Relaxed crystal structures

CeCuF6 (C2/m), relaxed in r2SCAN+rVV10:
{"group": "C2/m", "cell": {"a": 7.987, "b": 8.21, "c": 5.683, "beta": 132.78}, "sites": [["Ce", "2a", 0, 0, 0], ["Cu", "2b", 0, 0.5, 0], ["F", "4g", 0, 0.2673, 0], ["F", "4i", 0.1883, 0, 0.4964], ["F", "4i", 0.3246, 0, 0.1133]]}

Cs2CuF4 (P21/c), relaxed in r2SCAN+rVV10:
{"group": "P2_1/c", "cell": {"a": 3.937, "b": 10.257, "c": 7.169, "beta": 92.71}, "sites": [["Cu", "2a", 0, 0, 0], ["Cs", "4e", 0.3499, 0.3367, 0.1211], ["F", "4e", 0.1376, 0.0548, 0.2421], ["F", "4e", -0.1531, 0.1677, 0.9381]]}

Ba2CuF6 (Cmce), relaxed in r2SCAN+rVV10:
{"group": "Cmce", "cell": {"a": 15.316, "b": 5.875, "c": 5.875}, "sites": [["Cu", "4a", 0, 0, 0], ["Ba", "8d", 0.3518, 0, 0], ["F", "8d", 0.1221, 0, 0], ["F", "8f", 0, 0.2325, 0.2326], ["F", "8e", 0.25, 0.2501, 0.25]]}

SrCuF4 (I4/mcm), relaxed in r2SCAN+rVV10:
{"group": "I4/mcm", "cell": {"a": 5.624, "c": 10.562}, "sites": [["Sr", "4a", 0, 0, 0.25], ["Cu", "4d", 0, 0.5, 0], ["F", "16l", 0.1707, 0.6707, 0.1239]]}
